Relaxed structures: I-42d CaGeN2(001) on P-4m2 Si3Ge(110) [diamond structure (100)]

1 cell of CaGeN2(001) on 1 of Si3Ge(110), with [010] along [1-10]; the film is strained by +1.1% and +0.7% in the plane and −1.2% along its normal. The learned potential PET-MAD placed the film on the substrate, for up to three pairs of terminations. DFT then relaxed up to 6 Å on each side of the interface, with the rest of the substrate held and the rest of the film rigid, and the same atoms of each slab alone.

The interface (11 Ca, 20 Ge, 4 H, 22 N and 27 Si atoms), relaxed in r2SCAN+rVV10:
84
Lattice="5.4703 0 0 0 5.496 0 0 0 57.6" pbc="T T F"
H 3.181 0.549 6.608
H 4.9 2.248 6.602
Si 4.038 1.404 7.475
H 0.775 4.768 7.854
H 1.963 3.562 7.988
Ge 5.4 0.074 8.837
Si 2.776 2.713 8.894
Si 1.348 1.402 10.209
Si 4.125 4.102 10.209
Si 0.007 2.755 11.589
Ge 2.729 5.493 11.573
Si 4.098 1.408 12.944
Si 1.374 4.09 12.953
Ge 0 0 14.317
Si 2.735 2.748 14.317
Si 1.368 1.401 15.684
Si 4.103 4.095 15.684
Ge 2.735 0 17.052
Si 0 2.748 17.052
Si 4.103 1.401 18.42
Si 1.368 4.095 18.42
Ge 0 0 19.787
Si 2.735 2.748 19.787
Si 1.368 1.401 21.155
Si 4.103 4.095 21.155
Ge 2.735 0 22.522
Si 0 2.748 22.522
Si 4.103 1.401 23.89
Si 1.368 4.095 23.89
Ge 0 0 25.257
Si 2.735 2.748 25.257
Si 1.36 1.407 26.628
Si 4.118 4.079 26.632
Ge 2.739 0.001 27.956
Si 5.468 2.724 28.046
Si 1.327 4.164 29.348
Si 3.975 1.466 29.46
Ge 0.7 0.592 30.674
Si 2.895 3.157 30.801
Si 4.051 5.208 31.158
N 2.506 2.701 32.404
Ge 3.18 1.058 32.974
Ca 0.512 3.614 33.062
N 1.945 0.011 33.91
N 4.577 1.811 33.982
Ge 0.514 0.872 34.736
Ca 3.187 3.616 34.774
N 5.066 4.932 35.512
N 1.421 2.232 35.645
Ca 3.255 0.87 36.4
Ge 0.496 3.613 36.484
N 1.867 4.57 37.334
N 4.598 2.699 37.363
Ca 0.498 0.891 38.222
Ge 3.234 3.64 38.221
N 2.306 2.268 39.097
N 4.162 5.011 39.096
Ge 3.234 0.892 39.966
Ca 0.498 3.64 39.965
N 4.605 1.824 40.836
N 1.864 5.456 40.837
Ge 0.499 0.892 41.711
Ca 3.233 3.639 41.712
N 1.427 2.263 42.586
N 5.041 5.016 42.587
Ca 3.234 0.892 43.456
Ge 0.499 3.64 43.456
N 4.6 2.708 44.328
N 1.87 4.572 44.326
Ca 0.498 0.891 45.203
Ge 3.234 3.64 45.202
N 2.299 2.26 46.041
N 4.152 5.006 46.108
Ge 3.199 0.899 46.943
Ca 0.498 3.619 46.939
N 1.785 5.478 47.74
N 4.526 1.805 47.897
Ge 0.469 0.9 48.696
Ca 3.297 3.73 48.703
N 1.371 2.265 49.561
N 5.112 4.986 49.62
Ge 0.948 3.896 50.335
Ca 3.244 0.936 50.591
N 2.466 4.426 50.985

The strained slab of I-42d CaGeN2(001) alone (11 Ca, 11 Ge and 22 N atoms), relaxed in r2SCAN+rVV10:
44
Lattice="5.4703 0 0 0 5.496 0 0 0 32" pbc="T T F"
N 2.424 2.874 6.756
Ca 0.429 3.671 7.135
Ge 2.98 1.355 7.385
N 1.905 0.038 8.111
N 4.6 1.794 8.165
Ge 0.488 0.873 9.016
Ca 3.123 3.701 9.021
N 5.052 4.94 9.801
N 1.4 2.187 9.989
Ca 3.247 0.892 10.761
Ge 0.482 3.611 10.764
N 1.863 4.572 11.602
N 4.594 2.71 11.666
Ca 0.489 0.903 12.507
Ge 3.225 3.652 12.506
N 2.297 2.28 13.382
N 4.153 5.023 13.38
Ge 3.225 0.903 14.251
Ca 0.49 3.652 14.25
N 4.596 1.836 15.121
N 1.856 5.468 15.122
Ge 0.49 0.904 15.996
Ca 3.225 3.651 15.998
N 1.418 2.275 16.871
N 5.032 5.028 16.872
Ca 3.225 0.904 17.741
Ge 0.49 3.651 17.741
N 4.591 2.72 18.613
N 1.861 4.584 18.611
Ca 0.489 0.903 19.488
Ge 3.225 3.652 19.487
N 2.29 2.272 20.326
N 4.144 5.017 20.393
Ge 3.191 0.91 21.228
Ca 0.489 3.631 21.224
N 1.776 5.489 22.025
N 4.518 1.817 22.182
Ge 0.46 0.912 22.98
Ca 3.289 3.741 22.988
N 1.363 2.277 23.846
N 5.104 4.997 23.905
Ge 0.94 3.907 24.62
Ca 3.236 0.947 24.876
N 2.457 4.438 25.27
